Relaxed surfaces of Y3ZrPt12 (P4/mmm)

Miller indices refer to the conventional cell with roughly a = 4.1 Å, c = 16.4 Å. A slab's termination, or an adsorbate's site, needn't be the most stable one. Unless it was free, the lattice is the bulk crystal's, which may come from another functional.

A (114) slab (48 Pt, 12 Y and 4 Zr atoms), relaxed in r2SCAN:
64
Lattice="5.7644 0 0 0 19.9765 0 0 0 22.4693" pbc="T T F"
Y 0 0.042 7.535
Y 0 9.951 7.53
Y 2.882 14.988 7.525
Pt 0 14.96 7.742
Pt 1.454 17.512 7.729
Pt 4.311 17.512 7.729
Pt 2.882 0.033 7.764
Pt 1.43 2.608 7.792
Pt 4.334 2.608 7.792
Pt 0 4.97 7.782
Zr 2.882 5.007 7.836
Pt 1.483 7.414 7.759
Pt 4.281 7.414 7.759
Pt 2.882 9.911 7.759
Pt 1.418 12.476 7.76
Pt 4.346 12.476 7.76
Zr 0 3.343 10.005
Pt 0 8.315 10.034
Pt 1.419 10.789 10.035
Pt 4.345 10.789 10.035
Pt 2.882 13.348 10.032
Pt 1.46 15.822 10.027
Pt 4.304 15.822 10.027
Y 2.882 18.33 10.021
Pt 0 18.391 10.012
Pt 1.427 0.911 10.069
Pt 4.337 0.911 10.069
Pt 2.882 3.326 10.105
Pt 1.444 5.753 10.073
Pt 4.32 5.753 10.073
Y 2.882 8.299 10.082
Y 0 13.322 10.074
Pt 0 1.68 12.364
Pt 1.455 4.095 12.4
Pt 4.309 4.095 12.4
Y 0 6.653 12.449
Pt 1.422 9.161 12.442
Pt 4.343 9.161 12.442
Pt 0 11.635 12.437
Y 2.882 11.661 12.395
Pt 1.463 14.194 12.435
Pt 4.301 14.194 12.435
Y 0 16.684 12.387
Pt 2.882 16.668 12.436
Pt 1.438 19.23 12.396
Pt 4.326 19.23 12.396
Zr 2.882 1.664 12.464
Pt 2.882 6.592 12.458
Zr 0 -0.001 14.633
Pt 2.882 0.036 14.687
Pt 1.452 2.398 14.677
Pt 4.312 2.398 14.677
Pt 0 4.974 14.706
Pt 1.428 7.471 14.741
Pt 4.336 7.471 14.741
Pt 2.882 10.022 14.727
Pt 1.464 12.506 14.709
Pt 4.301 12.506 14.709
Pt 0 15.072 14.711
Pt 1.399 17.569 14.711
Pt 4.365 17.569 14.711
Y 2.882 4.964 14.935
Y 0 9.995 14.945
Y 2.882 15.032 14.939

A (114) slab with H added as an adsorbate (1 H, 48 Pt, 12 Y and 4 Zr atoms), relaxed in r2SCAN with the first 32 atoms held:
65
Lattice="5.7644 0 0 0 19.9765 0 0 0 22.4693" pbc="T T F"
Y 0 0.042 6.285
Y 0 9.951 6.28
Y 2.882 14.988 6.275
Pt 2.882 0.033 6.514
Pt 1.43 2.608 6.542
Pt 4.334 2.608 6.542
Pt 0 4.97 6.532
Pt 1.483 7.414 6.509
Pt 4.281 7.414 6.509
Pt 2.882 9.911 6.509
Pt 1.418 12.476 6.51
Pt 4.346 12.476 6.51
Pt 0 14.96 6.492
Pt 1.454 17.512 6.479
Pt 4.311 17.512 6.479
Zr 2.882 5.007 6.586
Pt 1.427 0.911 8.819
Pt 4.337 0.911 8.819
Zr 0 3.343 8.755
Pt 1.444 5.753 8.823
Pt 4.32 5.753 8.823
Pt 0 8.315 8.784
Y 2.882 8.299 8.832
Pt 1.419 10.789 8.785
Pt 4.345 10.789 8.785
Y 0 13.322 8.824
Pt 2.882 13.348 8.782
Pt 1.46 15.822 8.777
Pt 4.304 15.822 8.777
Y 2.882 18.33 8.771
Pt 0 18.391 8.762
Pt 2.882 3.326 8.855
Pt 0 1.666 11.11
Pt 1.455 4.09 11.146
Pt 4.31 4.09 11.146
Y 2.882 11.656 11.145
Y 0 16.677 11.135
Pt 1.438 19.221 11.144
Pt 4.326 19.221 11.144
Zr 2.882 1.662 11.209
Pt 2.882 6.587 11.236
Y 0 6.651 11.222
Pt 1.423 9.15 11.194
Pt 4.341 9.15 11.194
Pt 0 11.634 11.179
Pt 1.466 14.19 11.185
Pt 4.299 14.19 11.185
Pt 2.882 16.661 11.185
Pt 2.882 0.019 13.431
Pt 1.451 2.37 13.426
Pt 4.314 2.37 13.426
Pt 0 4.906 13.44
Zr 0 19.955 13.382
Pt 1.461 7.449 13.535
Pt 4.304 7.449 13.535
Pt 2.882 10.048 13.482
Pt 1.465 12.515 13.46
Pt 4.299 12.515 13.46
Pt 0 15.062 13.459
Pt 1.401 17.555 13.459
Pt 4.363 17.555 13.459
Y 2.882 4.922 13.682
Y 0 10.022 13.652
Y 2.882 15.029 13.702
H 0 7.663 14.528

A (114) slab with H added as an adsorbate (1 H, 48 Pt, 12 Y and 4 Zr atoms), relaxed in r2SCAN with the first 32 atoms held:
65
Lattice="5.7644 0 0 0 19.9765 0 0 0 22.4693" pbc="T T F"
Y 0 0.042 6.285
Y 0 9.951 6.28
Y 2.882 14.988 6.275
Pt 2.882 0.033 6.514
Pt 1.43 2.608 6.542
Pt 4.334 2.608 6.542
Pt 0 4.97 6.532
Pt 1.483 7.414 6.509
Pt 4.281 7.414 6.509
Pt 2.882 9.911 6.509
Pt 1.418 12.476 6.51
Pt 4.346 12.476 6.51
Pt 0 14.96 6.492
Pt 1.454 17.512 6.479
Pt 4.311 17.512 6.479
Zr 2.882 5.007 6.586
Pt 1.427 0.911 8.819
Pt 4.337 0.911 8.819
Zr 0 3.343 8.755
Pt 1.444 5.753 8.823
Pt 4.32 5.753 8.823
Pt 0 8.315 8.784
Y 2.882 8.299 8.832
Pt 1.419 10.789 8.785
Pt 4.345 10.789 8.785
Y 0 13.322 8.824
Pt 2.882 13.348 8.782
Pt 1.46 15.822 8.777
Pt 4.304 15.822 8.777
Y 2.882 18.33 8.771
Pt 0 18.391 8.762
Pt 2.882 3.326 8.855
Pt 0 1.677 11.109
Y 2.882 11.653 11.142
Zr 2.882 1.659 11.21
Pt 1.456 4.094 11.151
Pt 4.309 4.094 11.151
Y 0 6.65 11.2
Pt 2.882 6.59 11.206
Pt 1.42 9.152 11.194
Pt 4.344 9.152 11.194
Pt 0 11.619 11.183
Pt 1.466 14.185 11.178
Pt 4.299 14.185 11.178
Y 0 16.675 11.154
Pt 2.882 16.659 11.207
Pt 1.434 19.221 11.151
Pt 4.331 19.221 11.151
Zr 0 0.028 13.366
Pt 2.882 0.051 13.437
Pt 1.452 2.401 13.425
Pt 4.313 2.401 13.425
Pt 0 14.998 13.441
Pt 0 4.97 13.456
Pt 1.431 7.458 13.493
Pt 4.334 7.458 13.493
Pt 2.882 10.004 13.475
Pt 1.462 12.469 13.457
Pt 4.302 12.469 13.457
Pt 1.445 17.545 13.49
Pt 4.32 17.545 13.49
Y 2.882 4.966 13.69
Y 0 9.971 13.706
Y 2.882 14.984 13.683
H 0 17.831 14.492

A (114) slab with H added as an adsorbate (1 H, 48 Pt, 12 Y and 4 Zr atoms), relaxed in r2SCAN with the first 32 atoms held:
65
Lattice="5.7644 0 0 0 19.9765 0 0 0 22.4693" pbc="T T F"
Y 0 0.042 6.285
Y 0 9.951 6.28
Y 2.882 14.988 6.275
Pt 2.882 0.033 6.514
Pt 1.43 2.608 6.542
Pt 4.334 2.608 6.542
Pt 0 4.97 6.532
Pt 1.483 7.414 6.509
Pt 4.281 7.414 6.509
Pt 2.882 9.911 6.509
Pt 1.418 12.476 6.51
Pt 4.346 12.476 6.51
Pt 0 14.96 6.492
Pt 1.454 17.512 6.479
Pt 4.311 17.512 6.479
Zr 2.882 5.007 6.586
Pt 1.427 0.911 8.819
Pt 4.337 0.911 8.819
Zr 0 3.343 8.755
Pt 1.444 5.753 8.823
Pt 4.32 5.753 8.823
Pt 0 8.315 8.784
Y 2.882 8.299 8.832
Pt 1.419 10.789 8.785
Pt 4.345 10.789 8.785
Y 0 13.322 8.824
Pt 2.882 13.348 8.782
Pt 1.46 15.822 8.777
Pt 4.304 15.822 8.777
Y 2.882 18.33 8.771
Pt 0 18.391 8.762
Pt 2.882 3.326 8.855
Pt 0 1.68 11.115
Y 0 16.679 11.134
Pt 1.437 19.23 11.146
Pt 4.328 19.23 11.146
Zr 2.882 1.664 11.214
Pt 1.455 4.093 11.151
Pt 4.309 4.093 11.151
Pt 2.882 6.585 11.208
Y 0 6.656 11.196
Pt 1.423 9.163 11.189
Pt 4.342 9.163 11.189
Pt 0 11.635 11.19
Y 2.882 11.658 11.171
Pt 1.468 14.189 11.185
Pt 4.297 14.189 11.185
Pt 2.882 16.667 11.182
Zr 0 -0.001 13.385
Pt 2.882 0.034 13.434
Pt 1.451 2.394 13.427
Pt 4.313 2.394 13.427
Pt 0 4.97 13.45
Pt 1.429 7.452 13.492
Pt 4.335 7.452 13.492
Pt 2.882 9.953 13.518
Pt 1.426 12.528 13.498
Pt 4.339 12.528 13.498
Pt 0 15.077 13.461
Pt 1.398 17.569 13.456
Pt 4.366 17.569 13.456
Y 2.882 4.953 13.692
Y 0 9.966 13.668
Y 2.882 15.054 13.679
H 2.882 11.664 14.28

A (114) slab with H added as an adsorbate (1 H, 48 Pt, 12 Y and 4 Zr atoms), relaxed in r2SCAN with the first 32 atoms held:
65
Lattice="5.7644 0 0 0 19.9765 0 0 0 22.4693" pbc="T T F"
Y 0 0.042 6.285
Y 0 9.951 6.28
Y 2.882 14.988 6.275
Pt 2.882 0.033 6.514
Pt 1.43 2.608 6.542
Pt 4.334 2.608 6.542
Pt 0 4.97 6.532
Pt 1.483 7.414 6.509
Pt 4.281 7.414 6.509
Pt 2.882 9.911 6.509
Pt 1.418 12.476 6.51
Pt 4.346 12.476 6.51
Pt 0 14.96 6.492
Pt 1.454 17.512 6.479
Pt 4.311 17.512 6.479
Zr 2.882 5.007 6.586
Pt 1.427 0.911 8.819
Pt 4.337 0.911 8.819
Zr 0 3.343 8.755
Pt 1.444 5.753 8.823
Pt 4.32 5.753 8.823
Pt 0 8.315 8.784
Y 2.882 8.299 8.832
Pt 1.419 10.789 8.785
Pt 4.345 10.789 8.785
Y 0 13.322 8.824
Pt 2.882 13.348 8.782
Pt 1.46 15.822 8.777
Pt 4.304 15.822 8.777
Y 2.882 18.33 8.771
Pt 0 18.391 8.762
Pt 2.882 3.326 8.855
Pt 0.003 1.679 11.115
Pt 1.451 4.099 11.148
Y 2.874 11.655 11.144
Y 0 16.684 11.135
Pt 1.441 19.229 11.145
Pt 4.329 19.23 11.144
Zr 2.887 1.67 11.213
Pt 4.313 4.108 11.156
Pt 2.868 6.599 11.205
Y 5.757 6.654 11.215
Pt 1.402 9.151 11.207
Pt 4.336 9.161 11.192
Pt 5.758 11.635 11.185
Pt 1.463 14.195 11.185
Pt 4.296 14.193 11.184
Pt 2.882 16.665 11.187
Pt 2.89 0.031 13.434
Pt 1.459 2.386 13.428
Pt 4.317 2.39 13.427
Zr 0.002 19.967 13.382
Pt 5.74 4.947 13.492
Pt 1.408 7.498 13.532
Pt 4.29 7.498 13.477
Pt 2.852 10.034 13.479
Pt 1.449 12.507 13.454
Pt 4.287 12.505 13.457
Pt 5.757 15.067 13.456
Pt 1.4 17.566 13.458
Pt 4.364 17.563 13.458
Y 2.887 4.949 13.646
Y 5.735 10.014 13.701
Y 2.876 15.029 13.694
H 0.82 6.139 14.526

A (114) slab with CH3 added as an adsorbate (1 C, 3 H, 48 Pt, 12 Y and 4 Zr atoms), relaxed in r2SCAN with the first 32 atoms held:
68
Lattice="5.7644 0 0 0 19.9765 0 0 0 22.4693" pbc="T T F"
Y 0 0.042 6.285
Y 0 9.951 6.28
Y 2.882 14.988 6.275
Pt 2.882 0.033 6.514
Pt 1.43 2.608 6.542
Pt 4.334 2.608 6.542
Pt 0 4.97 6.532
Pt 1.483 7.414 6.509
Pt 4.281 7.414 6.509
Pt 2.882 9.911 6.509
Pt 1.418 12.476 6.51
Pt 4.346 12.476 6.51
Pt 0 14.96 6.492
Pt 1.454 17.512 6.479
Pt 4.311 17.512 6.479
Zr 2.882 5.007 6.586
Pt 1.427 0.911 8.819
Pt 4.337 0.911 8.819
Zr 0 3.343 8.755
Pt 1.444 5.753 8.823
Pt 4.32 5.753 8.823
Pt 0 8.315 8.784
Y 2.882 8.299 8.832
Pt 1.419 10.789 8.785
Pt 4.345 10.789 8.785
Y 0 13.322 8.824
Pt 2.882 13.348 8.782
Pt 1.46 15.822 8.777
Pt 4.304 15.822 8.777
Y 2.882 18.33 8.771
Pt 0 18.391 8.762
Pt 2.882 3.326 8.855
Pt 0.002 1.685 11.113
Pt 1.458 4.097 11.147
Pt 4.31 4.099 11.149
Y 0.003 16.687 11.135
Pt 1.44 19.236 11.145
Pt 4.331 19.236 11.144
Zr 2.885 1.668 11.212
Pt 2.882 6.6 11.212
Y 5.76 6.667 11.191
Pt 1.43 9.174 11.194
Pt 4.318 9.205 11.23
Pt 5.763 11.638 11.19
Y 2.878 11.664 11.165
Pt 1.468 14.202 11.173
Pt 4.302 14.201 11.18
Pt 2.885 16.68 11.185
Zr 0.005 0.001 13.385
Pt 2.888 0.037 13.433
Pt 1.455 2.394 13.427
Pt 4.319 2.393 13.426
Pt 0.007 4.957 13.445
Pt 4.315 12.527 13.443
Pt 1.482 12.565 13.434
Pt 1.428 7.414 13.49
Pt 4.354 7.428 13.5
Pt 0.011 15.091 13.465
Pt 1.404 17.576 13.46
Pt 4.373 17.577 13.459
Pt 2.893 9.901 13.584
Y 2.891 4.945 13.692
Y 0.034 9.985 13.665
Y 2.899 15.055 13.682
C 2.268 10.127 15.572
H 1.19 10.116 15.828
H 2.649 11.047 16.014
H 2.685 9.262 16.093

A (114) slab with CH3 added as an adsorbate (1 C, 3 H, 48 Pt, 12 Y and 4 Zr atoms), relaxed in r2SCAN with the first 32 atoms held:
68
Lattice="5.7644 0 0 0 19.9765 0 0 0 22.4693" pbc="T T F"
Y 0 0.042 6.285
Y 0 9.951 6.28
Y 2.882 14.988 6.275
Pt 2.882 0.033 6.514
Pt 1.43 2.608 6.542
Pt 4.334 2.608 6.542
Pt 0 4.97 6.532
Pt 1.483 7.414 6.509
Pt 4.281 7.414 6.509
Pt 2.882 9.911 6.509
Pt 1.418 12.476 6.51
Pt 4.346 12.476 6.51
Pt 0 14.96 6.492
Pt 1.454 17.512 6.479
Pt 4.311 17.512 6.479
Zr 2.882 5.007 6.586
Pt 1.427 0.911 8.819
Pt 4.337 0.911 8.819
Zr 0 3.343 8.755
Pt 1.444 5.753 8.823
Pt 4.32 5.753 8.823
Pt 0 8.315 8.784
Y 2.882 8.299 8.832
Pt 1.419 10.789 8.785
Pt 4.345 10.789 8.785
Y 0 13.322 8.824
Pt 2.882 13.348 8.782
Pt 1.46 15.822 8.777
Pt 4.304 15.822 8.777
Y 2.882 18.33 8.771
Pt 0 18.391 8.762
Pt 2.882 3.326 8.855
Pt 5.748 1.674 11.106
Pt 1.45 4.093 11.149
Y 2.891 11.653 11.144
Y 0.031 16.672 11.141
Zr 2.87 1.661 11.204
Pt 4.304 4.093 11.152
Pt 2.882 6.59 11.206
Y 5.764 6.65 11.199
Pt 1.426 9.153 11.196
Pt 4.35 9.153 11.193
Pt 0.008 11.624 11.185
Pt 1.492 14.19 11.173
Pt 4.325 14.18 11.186
Pt 2.963 16.663 11.227
Pt 1.429 19.225 11.152
Pt 4.338 19.216 11.151
Pt 2.817 0.056 13.42
Pt 1.426 2.404 13.418
Pt 4.297 2.389 13.423
Pt 0.049 15.015 13.442
Pt 1.417 17.508 13.423
Zr 5.73 19.971 13.409
Pt 5.754 4.966 13.455
Pt 1.428 7.455 13.494
Pt 4.332 7.458 13.492
Pt 2.888 10.006 13.478
Pt 1.48 12.478 13.457
Pt 4.317 12.473 13.461
Pt 4.294 17.624 13.544
Y 2.874 4.959 13.686
Y 0.007 9.974 13.7
Y 2.921 14.994 13.672
C 4.917 18.308 15.443
H 5.468 19.27 15.581
H 5.54 17.57 15.945
H 3.985 18.455 15.991

A (114) slab (48 Pt, 12 Y and 4 Zr atoms), relaxed in HSE06+D4 with the first 32 atoms held:
64
Lattice="5.7644 0 0 0 19.9765 0 0 0 22.4693" pbc="T T F"
Y 0 0.042 6.285
Y 0 9.951 6.28
Y 2.882 14.988 6.275
Pt 2.882 0.033 6.514
Pt 1.43 2.608 6.542
Pt 4.334 2.608 6.542
Pt 0 4.97 6.532
Pt 1.483 7.414 6.509
Pt 4.281 7.414 6.509
Pt 2.882 9.911 6.509
Pt 1.418 12.476 6.51
Pt 4.346 12.476 6.51
Pt 0 14.96 6.492
Pt 1.454 17.512 6.479
Pt 4.311 17.512 6.479
Zr 2.882 5.007 6.586
Pt 1.427 0.911 8.819
Pt 4.337 0.911 8.819
Zr 0 3.343 8.755
Pt 1.444 5.753 8.823
Pt 4.32 5.753 8.823
Pt 0 8.315 8.784
Y 2.882 8.299 8.832
Pt 1.419 10.789 8.785
Pt 4.345 10.789 8.785
Y 0 13.322 8.824
Pt 2.882 13.348 8.782
Pt 1.46 15.822 8.777
Pt 4.304 15.822 8.777
Y 2.882 18.33 8.771
Pt 0 18.391 8.762
Pt 2.882 3.326 8.855
Pt 0 1.676 11.077
Pt 1.453 4.088 11.108
Pt 4.311 4.088 11.108
Y 0 6.647 11.15
Pt 1.418 9.161 11.142
Pt 4.347 9.161 11.142
Pt 0 11.63 11.139
Y 2.882 11.661 11.097
Pt 1.469 14.198 11.132
Pt 4.296 14.198 11.132
Y 0 16.684 11.089
Pt 2.882 16.675 11.14
Pt 1.433 19.233 11.103
Pt 4.331 19.233 11.103
Zr 2.882 1.662 11.157
Pt 2.882 6.584 11.164
Zr 0 0.012 13.31
Pt 2.882 0.044 13.357
Pt 1.459 2.397 13.35
Pt 4.305 2.397 13.35
Pt 0 4.969 13.375
Pt 1.439 7.478 13.403
Pt 4.326 7.478 13.403
Pt 2.882 10.024 13.391
Pt 1.456 12.519 13.374
Pt 4.309 12.519 13.374
Pt 0 15.067 13.376
Pt 1.401 17.582 13.38
Pt 4.363 17.582 13.38
Y 2.882 4.961 13.602
Y 0 10.002 13.597
Y 2.882 15.031 13.591

A (114) slab with H added as an adsorbate (1 H, 48 Pt, 12 Y and 4 Zr atoms), relaxed in HSE06+D4 with the first 32 atoms held:
65
Lattice="5.7644 0 0 0 19.9765 0 0 0 22.4693" pbc="T T F"
Y 0 0.042 6.285
Y 0 9.951 6.28
Y 2.882 14.988 6.275
Pt 2.882 0.033 6.514
Pt 1.43 2.608 6.542
Pt 4.334 2.608 6.542
Pt 0 4.97 6.532
Pt 1.483 7.414 6.509
Pt 4.281 7.414 6.509
Pt 2.882 9.911 6.509
Pt 1.418 12.476 6.51
Pt 4.346 12.476 6.51
Pt 0 14.96 6.492
Pt 1.454 17.512 6.479
Pt 4.311 17.512 6.479
Zr 2.882 5.007 6.586
Pt 1.427 0.911 8.819
Pt 4.337 0.911 8.819
Zr 0 3.343 8.755
Pt 1.444 5.753 8.823
Pt 4.32 5.753 8.823
Pt 0 8.315 8.784
Y 2.882 8.299 8.832
Pt 1.419 10.789 8.785
Pt 4.345 10.789 8.785
Y 0 13.322 8.824
Pt 2.882 13.348 8.782
Pt 1.46 15.822 8.777
Pt 4.304 15.822 8.777
Y 2.882 18.33 8.771
Pt 0 18.391 8.762
Pt 2.882 3.326 8.855
Pt 0 1.661 11.07
Pt 1.45 4.084 11.105
Pt 4.314 4.084 11.105
Pt 1.422 9.141 11.144
Pt 4.343 9.141 11.144
Pt 0 11.624 11.129
Y 2.882 11.651 11.093
Pt 1.47 14.195 11.13
Pt 4.295 14.195 11.13
Y 0 16.68 11.087
Pt 2.882 16.669 11.137
Pt 1.435 19.223 11.1
Pt 4.33 19.223 11.1
Zr 2.882 1.663 11.153
Y 0 6.637 11.163
Pt 2.882 6.576 11.186
Pt 1.455 2.375 13.347
Pt 4.309 2.375 13.347
Zr 0 19.97 13.304
Pt 2.882 0.03 13.352
Pt 0 4.917 13.371
Pt 1.449 7.445 13.437
Pt 4.315 7.445 13.437
Pt 2.882 10.049 13.394
Pt 1.456 12.524 13.371
Pt 4.308 12.524 13.371
Pt 0 15.063 13.372
Pt 1.401 17.571 13.38
Pt 4.363 17.571 13.38
Y 2.882 4.93 13.595
Y 0 10.012 13.559
Y 2.882 15.03 13.596
H 0 7.623 14.44

A (114) slab with CH3 added as an adsorbate (1 C, 3 H, 48 Pt, 12 Y and 4 Zr atoms), relaxed in HSE06+D4 with the first 32 atoms held:
68
Lattice="5.7644 0 0 0 19.9765 0 0 0 22.4693" pbc="T T F"
Y 0 0.042 6.285
Y 0 9.951 6.28
Y 2.882 14.988 6.275
Pt 2.882 0.033 6.514
Pt 1.43 2.608 6.542
Pt 4.334 2.608 6.542
Pt 0 4.97 6.532
Pt 1.483 7.414 6.509
Pt 4.281 7.414 6.509
Pt 2.882 9.911 6.509
Pt 1.418 12.476 6.51
Pt 4.346 12.476 6.51
Pt 0 14.96 6.492
Pt 1.454 17.512 6.479
Pt 4.311 17.512 6.479
Zr 2.882 5.007 6.586
Pt 1.427 0.911 8.819
Pt 4.337 0.911 8.819
Zr 0 3.343 8.755
Pt 1.444 5.753 8.823
Pt 4.32 5.753 8.823
Pt 0 8.315 8.784
Y 2.882 8.299 8.832
Pt 1.419 10.789 8.785
Pt 4.345 10.789 8.785
Y 0 13.322 8.824
Pt 2.882 13.348 8.782
Pt 1.46 15.822 8.777
Pt 4.304 15.822 8.777
Y 2.882 18.33 8.771
Pt 0 18.391 8.762
Pt 2.882 3.326 8.855
Pt 5.746 1.674 11.067
Pt 1.448 4.087 11.109
Pt 4.304 4.087 11.107
Y 5.762 6.643 11.149
Pt 1.42 9.154 11.143
Pt 4.348 9.155 11.141
Pt 0.004 11.622 11.135
Y 2.888 11.659 11.098
Pt 1.487 14.198 11.122
Pt 4.319 14.192 11.132
Y 0.029 16.675 11.091
Pt 1.427 19.227 11.105
Pt 4.342 19.221 11.099
Zr 2.868 1.656 11.151
Pt 2.88 6.586 11.163
Pt 2.958 16.669 11.174
Zr 5.731 0.002 13.323
Pt 2.824 0.056 13.344
Pt 1.432 2.397 13.344
Pt 4.288 2.392 13.349
Pt 1.409 17.524 13.343
Pt 5.754 4.962 13.375
Pt 1.431 7.466 13.405
Pt 4.322 7.468 13.405
Pt 2.883 10.012 13.39
Pt 1.465 12.499 13.372
Pt 4.32 12.497 13.376
Pt 0.035 15.033 13.367
Pt 4.311 17.627 13.442
Y 2.872 4.955 13.598
Y 0.001 9.986 13.593
Y 2.909 15.011 13.574
C 4.978 18.333 15.309
H 5.449 19.333 15.47
H 5.651 17.636 15.805
H 4.039 18.406 15.864

A (114) slab with CH3 added as an adsorbate (1 C, 3 H, 48 Pt, 12 Y and 4 Zr atoms), relaxed in HSE06+D4 with the first 32 atoms held:
68
Lattice="5.7644 0 0 0 19.9765 0 0 0 22.4693" pbc="T T F"
Y 0 0.042 6.285
Y 0 9.951 6.28
Y 2.882 14.988 6.275
Pt 2.882 0.033 6.514
Pt 1.43 2.608 6.542
Pt 4.334 2.608 6.542
Pt 0 4.97 6.532
Pt 1.483 7.414 6.509
Pt 4.281 7.414 6.509
Pt 2.882 9.911 6.509
Pt 1.418 12.476 6.51
Pt 4.346 12.476 6.51
Pt 0 14.96 6.492
Pt 1.454 17.512 6.479
Pt 4.311 17.512 6.479
Zr 2.882 5.007 6.586
Pt 1.427 0.911 8.819
Pt 4.337 0.911 8.819
Zr 0 3.343 8.755
Pt 1.444 5.753 8.823
Pt 4.32 5.753 8.823
Pt 0 8.315 8.784
Y 2.882 8.299 8.832
Pt 1.419 10.789 8.785
Pt 4.345 10.789 8.785
Y 0 13.322 8.824
Pt 2.882 13.348 8.782
Pt 1.46 15.822 8.777
Pt 4.304 15.822 8.777
Y 2.882 18.33 8.771
Pt 0 18.391 8.762
Pt 2.882 3.326 8.855
Pt 0.005 1.683 11.077
Pt 1.461 4.093 11.105
Pt 4.315 4.091 11.105
Y 0 6.661 11.145
Pt 1.434 9.179 11.136
Pt 0.004 11.637 11.135
Y 2.883 11.672 11.111
Pt 1.474 14.207 11.12
Pt 4.302 14.208 11.127
Y 0.004 16.69 11.09
Pt 2.886 16.691 11.138
Pt 1.438 19.241 11.101
Pt 4.336 19.24 11.101
Zr 2.887 1.667 11.157
Pt 2.888 6.596 11.171
Pt 4.321 9.21 11.163
Zr 0.009 0.021 13.309
Pt 4.311 2.397 13.349
Pt 2.891 0.047 13.357
Pt 1.469 2.396 13.35
Pt 0.014 4.959 13.364
Pt 1.443 7.44 13.404
Pt 4.344 7.45 13.409
Pt 4.325 12.541 13.36
Pt 1.492 12.579 13.352
Pt 0.015 15.09 13.384
Pt 1.408 17.594 13.381
Pt 4.374 17.595 13.381
Pt 2.893 9.942 13.477
Y 2.895 4.95 13.603
Y 0.033 10 13.554
Y 2.904 15.055 13.581
C 2.226 10.216 15.433
H 1.171 10.454 15.671
H 2.434 9.266 15.934
H 2.776 11.018 15.922

A (114) slab (60 Pt, 15 Y and 5 Zr atoms), relaxed in r2SCAN:
80
Lattice="5.7644 0 0 0 19.9765 0 0 0 24.8231" pbc="T T F"
Y 0 0.046 7.55
Y 0 9.947 7.55
Y 2.882 14.994 7.531
Pt 1.479 7.407 7.746
Pt 4.285 7.407 7.746
Pt 2.882 9.932 7.735
Pt 1.431 12.473 7.737
Pt 4.334 12.473 7.737
Pt 0 14.977 7.729
Pt 1.45 17.524 7.741
Pt 4.315 17.524 7.741
Pt 2.882 0.047 7.783
Pt 1.433 2.605 7.8
Pt 4.332 2.605 7.8
Pt 0 4.969 7.784
Zr 2.882 5.008 7.844
Zr 0 3.342 10.011
Pt 0 8.309 10.042
Y 2.882 8.307 10.049
Pt 1.426 10.797 10.04
Pt 4.339 10.797 10.04
Y 0 13.322 10.036
Pt 2.882 13.341 10.033
Pt 1.457 15.829 10.021
Pt 4.308 15.829 10.021
Y 2.882 18.345 10.042
Pt 0 18.401 10.041
Pt 1.422 0.915 10.1
Pt 4.342 0.915 10.1
Pt 2.882 3.327 10.112
Pt 1.44 5.758 10.082
Pt 4.325 5.758 10.082
Pt 0 1.671 12.412
Zr 2.882 1.671 12.412
Pt 1.433 4.092 12.389
Pt 4.331 4.092 12.389
Pt 2.882 6.638 12.428
Pt 1.441 9.149 12.42
Pt 4.323 9.149 12.42
Pt 0 11.66 12.412
Y 2.882 11.66 12.412
Pt 1.441 14.171 12.403
Pt 4.323 14.171 12.403
Y 0 16.665 12.363
Pt 2.882 16.682 12.395
Pt 1.433 19.228 12.434
Pt 4.331 19.228 12.434
Y 0 6.655 12.46
Pt 2.882 0.016 14.711
Pt 1.422 2.428 14.723
Pt 4.342 2.428 14.723
Pt 1.44 17.561 14.741
Pt 4.325 17.561 14.741
Zr 0 0.001 14.812
Pt 0 4.919 14.782
Y 2.882 4.975 14.781
Pt 1.457 7.49 14.802
Pt 4.308 7.49 14.802
Y 0 9.998 14.787
Pt 2.882 9.979 14.79
Pt 1.426 12.523 14.783
Pt 4.339 12.523 14.783
Pt 0 15.011 14.781
Y 2.882 15.012 14.774
Pt 1.433 0.738 17.023
Pt 4.332 0.738 17.023
Pt 2.882 3.296 17.04
Zr 2.882 18.312 16.979
Pt 0 18.351 17.039
Pt 1.45 5.796 17.082
Pt 4.315 5.796 17.082
Pt 0 8.342 17.094
Pt 1.431 10.847 17.086
Pt 4.334 10.847 17.086
Pt 2.882 13.388 17.088
Pt 1.479 15.912 17.077
Pt 4.285 15.912 17.077
Y 0 3.297 17.273
Y 2.882 8.325 17.292
Y 0 13.372 17.273
